Relaxed structures from a DFT study of atomic O adsorbed on Ru(10-15) precovered with 5.9 C2H5 per nm²

They can include metastable forms and reference structures, such as a clean host or a free molecule. Learned potentials proposed many of the starting structures, and made any amorphous part.

A slab (C16H40ORu80), relaxed in rev-vdW-DF2 with the first 40 atoms held:
137
Lattice="12.5651 0 0 -1.1695 10.7792 0 0 0 25" pbc="T T F"
Ru 6.883 0.747 6
Ru 6.591 3.442 6
Ru 6.299 6.136 6
Ru 6.006 8.831 6
Ru 0.308 0.034 6.134
Ru 0.016 2.728 6.134
Ru -0.276 5.423 6.134
Ru -0.569 8.118 6.134
Ru 4.544 1.856 6.803
Ru 4.252 4.551 6.803
Ru 3.96 7.246 6.803
Ru 3.667 9.941 6.803
Ru 10.535 1.143 6.937
Ru 10.242 3.838 6.937
Ru 9.95 6.533 6.937
Ru 9.657 9.227 6.937
Ru 2.498 0.271 7.607
Ru 2.205 2.966 7.607
Ru 1.913 5.661 7.607
Ru 1.621 8.355 7.607
Ru 8.196 2.252 7.741
Ru 7.903 4.947 7.741
Ru 7.611 7.642 7.741
Ru 7.318 10.337 7.741
Ru 0.159 1.381 8.411
Ru -0.134 4.075 8.411
Ru -0.426 6.77 8.411
Ru -0.718 9.465 8.411
Ru 6.149 0.667 8.544
Ru 5.857 3.362 8.544
Ru 5.564 6.057 8.544
Ru 5.272 8.752 8.544
Ru 10.385 2.49 9.214
Ru 10.092 5.185 9.214
Ru 9.8 7.88 9.214
Ru 9.508 10.574 9.214
Ru 3.81 1.777 9.348
Ru 3.518 4.471 9.348
Ru 3.225 7.166 9.348
Ru 2.933 9.861 9.348
Ru 8.336 0.894 10.017
Ru 8.048 3.602 10.004
Ru 7.754 6.293 9.999
Ru 7.479 8.992 10.01
Ru 1.77 0.191 10.111
Ru 1.473 2.892 10.125
Ru 1.165 5.588 10.111
Ru 0.89 8.265 10.109
Ru 5.989 1.998 10.795
Ru 5.689 4.724 10.815
Ru 5.423 7.394 10.803
Ru 5.114 10.09 10.767
Ru 11.981 1.313 10.939
Ru 11.68 4.006 10.939
Ru 11.394 6.681 10.925
Ru 11.118 9.377 10.93
Ru 3.937 0.425 11.608
Ru 3.644 3.136 11.642
Ru 3.319 5.814 11.58
Ru 9.644 2.386 11.716
Ru 9.363 5.128 11.688
Ru 9.065 7.794 11.705
Ru 3.06 8.512 11.66
Ru 8.769 10.488 11.7
Ru 1.586 1.528 12.323
Ru 1.278 4.218 12.332
Ru 0.709 9.629 12.303
Ru 7.051 6.199 12.448
Ru 0.96 6.922 12.408
Ru 7.6 0.888 12.481
Ru 7.242 3.494 12.458
Ru 6.715 8.907 12.482
Ru 11.511 5.359 13.148
Ru 11.284 8.145 13.149
Ru 11.019 10.709 13.082
Ru 12.003 2.612 13.182
Ru 5.234 1.969 13.32
Ru 5.029 4.576 13.347
Ru 4.764 7.445 13.298
Ru 4.391 10 13.292
H 9.72 2.35 13.746
C 8.617 2.084 13.968
H 8.197 3.114 14.227
H 6.983 9.006 14.374
H 8.219 5.503 14.507
C 1.499 7.012 14.5
H 2.481 7.522 14.47
H 2.247 10.373 14.505
H 3.813 1.251 14.565
O 4.719 6.018 14.561
C 4.296 0.231 14.742
H 2.222 4.953 14.7
C 5.872 8.767 14.662
C 10.346 5.223 14.904
C 10.604 9.198 14.903
H 5.489 9.834 14.875
H 10.46 10.346 14.902
H 9.043 6.984 15.02
H 0.817 7.699 15.024
H 9.556 8.864 14.996
H 5.982 2.354 15.09
C 5.609 3.441 15.132
H 10.263 4.147 15.125
H 9.253 0.376 15.158
C 9.012 5.9 15.18
C 8.682 1.308 15.293
C 12.301 2.356 15.272
C 1.613 5.695 15.252
H 1.898 2.407 15.387
H 6.557 3.959 15.356
H 0.632 5.236 15.445
H 1.233 0.769 15.476
H 7.677 1.037 15.65
H 12.156 3.384 15.646
H 11.125 5.634 15.585
H 11.452 1.756 15.65
C 1.062 1.812 15.787
H 6.521 7.15 15.961
C 6.007 8.117 16.045
H 9.172 1.902 16.086
H 3.666 3.107 16.096
H -0.136 9.27 16.117
C 4.676 0.088 16.215
H 8.674 5.712 16.218
H 2.11 5.834 16.232
C 11.396 8.899 16.177
C 4.634 3.587 16.292
H 11.438 7.815 16.371
H 5.615 0.6 16.474
H 4.443 4.654 16.476
H 5.015 7.918 16.474
H 3.623 9.805 16.478
H 6.571 8.762 16.74
H 3.888 0.501 16.869
H 1.121 1.848 16.892
H 10.926 9.369 17.06
H 5.045 3.146 17.218

A slab (C16H40ORu80), relaxed in rev-vdW-DF2 with the first 40 atoms held:
137
Lattice="12.5651 0 0 -1.1695 10.7792 0 0 0 25" pbc="T T F"
Ru 6.883 0.747 6
Ru 6.591 3.442 6
Ru 6.299 6.136 6
Ru 6.006 8.831 6
Ru 0.308 0.034 6.134
Ru 0.016 2.728 6.134
Ru -0.276 5.423 6.134
Ru -0.569 8.118 6.134
Ru 4.544 1.856 6.803
Ru 4.252 4.551 6.803
Ru 3.96 7.246 6.803
Ru 3.667 9.941 6.803
Ru 10.535 1.143 6.937
Ru 10.242 3.838 6.937
Ru 9.95 6.533 6.937
Ru 9.657 9.227 6.937
Ru 2.498 0.271 7.607
Ru 2.205 2.966 7.607
Ru 1.913 5.661 7.607
Ru 1.621 8.355 7.607
Ru 8.196 2.252 7.741
Ru 7.903 4.947 7.741
Ru 7.611 7.642 7.741
Ru 7.318 10.337 7.741
Ru 0.159 1.381 8.411
Ru -0.134 4.075 8.411
Ru -0.426 6.77 8.411
Ru -0.718 9.465 8.411
Ru 6.149 0.667 8.544
Ru 5.857 3.362 8.544
Ru 5.564 6.057 8.544
Ru 5.272 8.752 8.544
Ru 10.385 2.49 9.214
Ru 10.092 5.185 9.214
Ru 9.8 7.88 9.214
Ru 9.508 10.574 9.214
Ru 3.81 1.777 9.348
Ru 3.518 4.471 9.348
Ru 3.225 7.166 9.348
Ru 2.933 9.861 9.348
Ru 8.335 0.89 10.025
Ru 8.054 3.608 10.01
Ru 7.739 6.288 9.986
Ru 7.483 8.987 10.007
Ru 1.769 0.193 10.104
Ru 1.477 2.882 10.116
Ru 1.18 5.589 10.13
Ru 0.909 8.267 10.14
Ru 5.994 2.001 10.794
Ru 5.694 4.724 10.804
Ru 5.421 7.386 10.793
Ru 5.112 10.09 10.764
Ru 11.674 4.01 10.925
Ru 11.386 6.684 10.9
Ru 11.103 9.384 10.947
Ru 11.976 1.305 10.972
Ru 3.933 0.423 11.617
Ru 3.31 5.814 11.603
Ru 9.632 2.39 11.711
Ru 3.645 3.155 11.655
Ru 9.378 5.12 11.709
Ru 9.068 7.785 11.706
Ru 3.05 8.502 11.667
Ru 8.774 10.483 11.687
Ru 1.602 1.534 12.31
Ru 1.296 4.175 12.312
Ru 0.717 9.654 12.3
Ru 1.043 6.931 12.376
Ru 7.577 0.882 12.494
Ru 7.249 3.513 12.454
Ru 6.993 6.181 12.465
Ru 6.708 8.9 12.455
Ru 11.987 2.626 13.207
Ru 11.549 5.222 13.201
Ru 11.231 8.154 13.174
Ru 11.058 10.72 13.155
Ru 5.241 1.966 13.316
Ru 4.788 7.391 13.287
Ru 4.39 10.023 13.292
Ru 4.968 4.629 13.394
H 9.707 2.27 13.76
C 8.603 2.049 13.992
O -0.114 6.825 14.015
H 8.222 3.094 14.228
H 7.033 9.022 14.273
H 2.181 10.374 14.502
H 3.868 1.226 14.64
H 1.938 5.571 14.597
C 5.955 8.667 14.611
C 4.27 0.165 14.752
H 8.742 5.139 14.846
H 3.783 7.022 14.818
H 9.786 9.963 14.806
H 6.131 2.396 14.932
C 4.07 5.893 14.918
H 9.34 8.291 14.871
C 10.236 8.938 14.895
H 5.482 9.69 14.869
H 0.224 0.433 14.986
C -0.134 1.515 15.012
C 5.654 3.44 15.125
C 10.86 4.64 15.135
H 9.167 0.333 15.21
H 10.753 3.545 15.225
C 8.635 1.289 15.326
H 1.926 2.142 15.325
H 6.589 4.004 15.304
H 2.755 4.194 15.349
C 2.722 5.288 15.315
H 11.48 1.483 15.574
C 9.559 5.314 15.567
H 7.621 1.06 15.687
H 9.674 6.402 15.657
C 0.956 2.199 15.841
H 11.692 4.935 15.798
H 4.77 5.894 15.765
H 6.847 7.117 15.854
H 0.73 3.262 16.005
C 6.297 8.063 15.982
H 9.146 1.876 16.113
C 11.029 8.799 16.19
H -0.646 9.448 16.201
C 3.512 10.69 16.201
H 3.952 2.745 16.346
H 2.402 5.646 16.314
H 11.391 7.769 16.323
C 4.902 3.288 16.448
H 3.612 9.609 16.384
H 5.637 0.386 16.47
H 9.231 4.934 16.555
H 5.385 7.857 16.56
H 6.927 8.747 16.577
H 1.064 1.721 16.834
H 3.919 0.288 16.906
H 4.677 4.263 16.9
H 10.415 9.059 17.072
H 5.519 2.735 17.177

A slab (C16H40ORu80), relaxed in rev-vdW-DF2 with the first 40 atoms held:
137
Lattice="12.5651 0 0 -1.1695 10.7792 0 0 0 25" pbc="T T F"
Ru 6.883 0.747 6
Ru 6.591 3.442 6
Ru 6.299 6.136 6
Ru 6.006 8.831 6
Ru 0.308 0.034 6.134
Ru 0.016 2.728 6.134
Ru -0.276 5.423 6.134
Ru -0.569 8.118 6.134
Ru 4.544 1.856 6.803
Ru 4.252 4.551 6.803
Ru 3.96 7.246 6.803
Ru 3.667 9.941 6.803
Ru 10.535 1.143 6.937
Ru 10.242 3.838 6.937
Ru 9.95 6.533 6.937
Ru 9.657 9.227 6.937
Ru 2.498 0.271 7.607
Ru 2.205 2.966 7.607
Ru 1.913 5.661 7.607
Ru 1.621 8.355 7.607
Ru 8.196 2.252 7.741
Ru 7.903 4.947 7.741
Ru 7.611 7.642 7.741
Ru 7.318 10.337 7.741
Ru 0.159 1.381 8.411
Ru -0.134 4.075 8.411
Ru -0.426 6.77 8.411
Ru -0.718 9.465 8.411
Ru 6.149 0.667 8.544
Ru 5.857 3.362 8.544
Ru 5.564 6.057 8.544
Ru 5.272 8.752 8.544
Ru 10.385 2.49 9.214
Ru 10.092 5.185 9.214
Ru 9.8 7.88 9.214
Ru 9.508 10.574 9.214
Ru 3.81 1.777 9.348
Ru 3.518 4.471 9.348
Ru 3.225 7.166 9.348
Ru 2.933 9.861 9.348
Ru 8.334 0.893 10.02
Ru 8.052 3.599 10.004
Ru 7.755 6.29 9.996
Ru 7.48 8.992 10.011
Ru 1.769 0.188 10.111
Ru 1.478 2.885 10.128
Ru 1.172 5.597 10.116
Ru 0.883 8.277 10.09
Ru 5.99 1.995 10.795
Ru 5.693 4.721 10.81
Ru 5.425 7.395 10.8
Ru 5.112 10.085 10.768
Ru 11.677 4.008 10.926
Ru 11.11 9.38 10.949
Ru 11.978 1.303 10.958
Ru 11.399 6.687 10.955
Ru 3.938 0.424 11.609
Ru 3.649 3.137 11.636
Ru 3.339 5.812 11.568
Ru 9.643 2.386 11.715
Ru 9.36 5.117 11.708
Ru 9.055 7.788 11.695
Ru 3.05 8.498 11.674
Ru 8.761 10.489 11.691
Ru 1.602 1.52 12.309
Ru 1.3 4.22 12.32
Ru 0.702 9.59 12.311
Ru 7.052 6.195 12.444
Ru 0.971 6.868 12.404
Ru 7.59 0.883 12.486
Ru 7.242 3.491 12.46
Ru 6.707 8.902 12.482
Ru 11.325 8.133 13.138
Ru 11.059 10.734 13.15
Ru 11.98 2.579 13.161
Ru 11.533 5.329 13.163
Ru 5.222 1.971 13.319
Ru 5.02 4.576 13.342
Ru 4.751 7.443 13.289
Ru 4.384 9.998 13.294
H 9.689 2.309 13.766
C 8.585 2.066 13.99
H 8.175 3.105 14.227
H 1.906 5.033 14.273
C 1.164 5.886 14.306
H 6.979 9.008 14.37
H 8.325 5.389 14.469
O 4.636 6.013 14.545
H 2.245 10.348 14.52
H 3.797 1.233 14.578
H 9.263 8.392 14.607
H 9.771 10.028 14.613
H 0.234 5.385 14.716
C 5.874 8.751 14.659
C 10.193 8.977 14.728
C 4.284 0.218 14.755
H 5.481 9.81 14.888
C 12.355 1.651 15.049
C 10.424 5.021 15
H 0.122 0.564 15.057
H 5.941 2.366 15.107
C 5.559 3.448 15.138
H 10.403 3.92 15.089
H 2.558 7.348 15.13
H 9.169 0.372 15.231
C 8.622 1.321 15.333
H 1.842 2.328 15.306
C 9.041 5.585 15.295
H 6.497 3.976 15.38
H 9.06 6.671 15.445
C 1.615 6.857 15.407
H 11.395 1.658 15.598
H 0.859 7.641 15.562
H 7.609 1.084 15.688
C 0.881 2.376 15.84
H 11.118 5.375 15.785
H 6.553 7.117 15.921
H 0.641 3.442 15.984
C 6.029 8.077 16.029
H 9.118 1.923 16.117
H 3.599 3.09 16.053
C 10.819 8.805 16.11
C 4.674 0.078 16.226
H 8.614 5.134 16.213
H -0.826 9.398 16.226
C 4.551 3.591 16.272
H 11.084 7.752 16.295
H 4.335 4.656 16.438
H 1.776 6.327 16.364
H 5.604 0.609 16.483
H 5.045 7.86 16.467
H 3.646 9.797 16.486
H 6.596 8.714 16.729
H 1.021 1.93 16.843
H 3.882 0.472 16.887
H 10.121 9.11 16.912
H 4.943 3.169 17.214

A slab (C16H40ORu80), relaxed in rev-vdW-DF2 with the first 40 atoms held:
137
Lattice="12.5651 0 0 -1.1695 10.7792 0 0 0 25" pbc="T T F"
Ru 6.883 0.747 6
Ru 6.591 3.442 6
Ru 6.299 6.136 6
Ru 6.006 8.831 6
Ru 0.308 0.034 6.134
Ru 0.016 2.728 6.134
Ru -0.276 5.423 6.134
Ru -0.569 8.118 6.134
Ru 4.544 1.856 6.803
Ru 4.252 4.551 6.803
Ru 3.96 7.246 6.803
Ru 3.667 9.941 6.803
Ru 10.535 1.143 6.937
Ru 10.242 3.838 6.937
Ru 9.95 6.533 6.937
Ru 9.657 9.227 6.937
Ru 2.498 0.271 7.607
Ru 2.205 2.966 7.607
Ru 1.913 5.661 7.607
Ru 1.621 8.355 7.607
Ru 8.196 2.252 7.741
Ru 7.903 4.947 7.741
Ru 7.611 7.642 7.741
Ru 7.318 10.337 7.741
Ru 0.159 1.381 8.411
Ru -0.134 4.075 8.411
Ru -0.426 6.77 8.411
Ru -0.718 9.465 8.411
Ru 6.149 0.667 8.544
Ru 5.857 3.362 8.544
Ru 5.564 6.057 8.544
Ru 5.272 8.752 8.544
Ru 10.385 2.49 9.214
Ru 10.092 5.185 9.214
Ru 9.8 7.88 9.214
Ru 9.508 10.574 9.214
Ru 3.81 1.777 9.348
Ru 3.518 4.471 9.348
Ru 3.225 7.166 9.348
Ru 2.933 9.861 9.348
Ru 8.334 0.896 10.022
Ru 8.051 3.605 10.007
Ru 7.754 6.292 10
Ru 7.479 8.994 10.013
Ru 1.769 0.188 10.114
Ru 1.472 2.887 10.118
Ru 1.166 5.574 10.089
Ru 0.897 8.256 10.116
Ru 5.99 2.001 10.794
Ru 5.686 4.729 10.815
Ru 5.422 7.395 10.799
Ru 5.112 10.093 10.767
Ru 11.683 4.01 10.912
Ru 11.41 6.689 10.947
Ru 11.975 1.298 10.966
Ru 11.094 9.387 10.953
Ru 3.935 0.429 11.609
Ru 3.647 3.145 11.639
Ru 3.312 5.815 11.581
Ru 9.636 2.39 11.713
Ru 9.363 5.127 11.698
Ru 9.056 7.79 11.704
Ru 3.063 8.515 11.664
Ru 8.762 10.495 11.687
Ru 1.601 1.542 12.308
Ru 1.267 4.215 12.325
Ru 0.712 9.63 12.292
Ru 7.05 6.204 12.443
Ru 0.982 6.927 12.412
Ru 7.59 0.895 12.487
Ru 7.237 3.506 12.461
Ru 6.704 8.908 12.48
Ru 11.589 5.278 13.134
Ru 11.985 2.607 13.175
Ru 11.322 8.079 13.157
Ru 11.064 10.741 13.162
Ru 5.232 1.982 13.318
Ru 5.017 4.593 13.348
Ru 4.752 7.452 13.292
Ru 4.382 10.011 13.299
H 9.694 2.339 13.758
C 8.592 2.082 13.984
H 8.175 3.116 14.223
H 6.976 9.034 14.358
H 9.646 10.059 14.43
C 0.907 7.525 14.477
H 9.191 8.424 14.524
H 2.227 10.432 14.524
H 3.836 1.293 14.586
O 4.672 6.035 14.56
H 1.438 8.488 14.594
H 8.543 5.145 14.694
C 5.875 8.766 14.655
C 10.104 9.033 14.665
C 4.295 0.259 14.754
H -0.152 7.757 14.835
H 5.477 9.822 14.891
H 0.176 0.511 14.996
C -0.165 1.605 15.015
C 10.698 4.935 15.022
H 5.957 2.381 15.103
C 5.577 3.464 15.137
H 9.183 0.39 15.228
H 10.73 3.852 15.238
C 8.642 1.342 15.33
H 1.889 2.276 15.273
H 2.568 6.393 15.293
H 6.516 3.99 15.379
H 1.037 5.516 15.362
C 9.326 5.49 15.393
H 9.301 6.586 15.362
C 1.49 6.513 15.467
H 11.449 1.588 15.579
H 11.486 5.4 15.65
H 7.631 1.11 15.695
C 0.937 2.296 15.823
H 6.598 7.144 15.907
H 3.601 3.147 16.036
H 0.693 3.352 16.012
C 6.055 8.094 16.022
H 9.148 1.947 16.106
C 10.594 8.997 16.112
C 4.681 0.101 16.224
H -1.002 9.502 16.246
C 4.57 3.606 16.272
H 9.031 5.173 16.413
H 5.626 0.603 16.481
H 4.388 4.673 16.468
H 1.343 6.849 16.512
H 5.079 7.856 16.469
H 10.721 7.957 16.455
H 3.623 9.815 16.477
H 6.616 8.741 16.719
H 1.091 1.806 16.804
H 9.872 9.478 16.797
H 3.901 0.515 16.888
H 4.945 3.145 17.203

A slab (C16H40Ru80), relaxed in rev-vdW-DF2 with the first 40 atoms held:
136
Lattice="12.5651 0 0 -1.1695 10.7792 0 0 0 25" pbc="T T F"
Ru 6.883 0.747 6
Ru 6.591 3.442 6
Ru 6.299 6.136 6
Ru 6.006 8.831 6
Ru 0.308 0.034 6.134
Ru 0.016 2.728 6.134
Ru -0.276 5.423 6.134
Ru -0.569 8.118 6.134
Ru 4.544 1.856 6.803
Ru 4.252 4.551 6.803
Ru 3.96 7.246 6.803
Ru 3.667 9.941 6.803
Ru 10.535 1.143 6.937
Ru 10.242 3.838 6.937
Ru 9.95 6.533 6.937
Ru 9.657 9.227 6.937
Ru 2.498 0.271 7.607
Ru 2.205 2.966 7.607
Ru 1.913 5.661 7.607
Ru 1.621 8.355 7.607
Ru 8.196 2.252 7.741
Ru 7.903 4.947 7.741
Ru 7.611 7.642 7.741
Ru 7.318 10.337 7.741
Ru 0.159 1.381 8.411
Ru -0.134 4.075 8.411
Ru -0.426 6.77 8.411
Ru -0.718 9.465 8.411
Ru 6.149 0.667 8.544
Ru 5.857 3.362 8.544
Ru 5.564 6.057 8.544
Ru 5.272 8.752 8.544
Ru 10.385 2.49 9.214
Ru 10.092 5.185 9.214
Ru 9.8 7.88 9.214
Ru 9.508 10.574 9.214
Ru 3.81 1.777 9.348
Ru 3.518 4.471 9.348
Ru 3.225 7.166 9.348
Ru 2.933 9.861 9.348
Ru 8.334 0.896 10.023
Ru 8.054 3.605 10.004
Ru 7.757 6.294 9.999
Ru 7.48 8.995 10.015
Ru 1.77 0.187 10.118
Ru 1.476 2.887 10.124
Ru 1.17 5.572 10.088
Ru 0.9 8.255 10.119
Ru 5.989 1.998 10.798
Ru 5.701 4.73 10.788
Ru 5.427 7.391 10.784
Ru 5.11 10.092 10.775
Ru 11.675 4.014 10.915
Ru 11.405 6.686 10.943
Ru 11.978 1.299 10.966
Ru 11.089 9.385 10.956
Ru 3.936 0.429 11.612
Ru 3.645 3.14 11.627
Ru 3.314 5.82 11.62
Ru 9.63 2.394 11.719
Ru 9.364 5.128 11.7
Ru 9.061 7.791 11.703
Ru 3.063 8.52 11.651
Ru 8.758 10.496 11.693
Ru 1.605 1.546 12.311
Ru 1.27 4.217 12.328
Ru 0.716 9.617 12.296
Ru 0.97 6.936 12.404
Ru 7.585 0.893 12.493
Ru 7.242 3.507 12.451
Ru 6.989 6.197 12.458
Ru 6.704 8.901 12.473
Ru 11.616 5.283 13.139
Ru 11.994 2.61 13.178
Ru 4.766 7.384 13.231
Ru 11.304 8.081 13.151
Ru 11.048 10.743 13.161
Ru 5.231 1.974 13.319
Ru 5.007 4.664 13.254
Ru 4.367 10.018 13.314
H 9.67 2.382 13.776
C 8.57 2.11 13.983
H 8.133 3.14 14.22
C 0.969 7.63 14.447
H 6.936 8.927 14.395
H 1.374 8.661 14.519
H 9.651 10.052 14.456
H 3.84 1.336 14.585
H 9.188 8.417 14.55
C 5.837 8.621 14.637
H 2.282 10.465 14.586
C 10.105 9.023 14.678
C 4.339 0.32 14.779
H 8.672 5.005 14.859
H -0.069 7.707 14.887
H 5.401 9.659 14.908
H 0.155 0.506 15.004
C -0.167 1.604 15.021
H 2.842 6.702 15.035
H 5.81 2.627 15.102
C 5.519 3.741 15.087
C 10.846 4.965 15.08
H 9.144 0.414 15.231
C 8.599 1.366 15.327
H 1.91 2.189 15.32
H 10.942 3.896 15.343
H 1.436 5.679 15.342
H 9.355 6.549 15.343
H 6.459 4.195 15.445
C 1.788 6.722 15.369
C 9.46 5.465 15.477
H 11.443 1.603 15.579
H 3.379 3.824 15.583
H 11.639 5.497 15.647
H 7.581 1.131 15.669
C 0.942 2.277 15.835
H 6.554 6.965 15.857
H 0.742 3.35 15.976
C 5.956 7.879 15.98
H 9.09 1.969 16.113
C 4.36 3.983 16.057
C 10.62 8.979 16.117
C 4.747 0.227 16.25
H -0.978 9.49 16.237
H 4.381 5.019 16.426
H 1.761 7.077 16.417
H 4.963 7.585 16.353
H 5.674 0.774 16.478
H 9.241 5.23 16.537
H 10.759 7.939 16.451
H 3.732 9.957 16.544
H 1.042 1.82 16.838
H 6.436 8.508 16.752
H 9.906 9.452 16.816
H 3.957 0.635 16.906
H 4.411 3.313 16.935
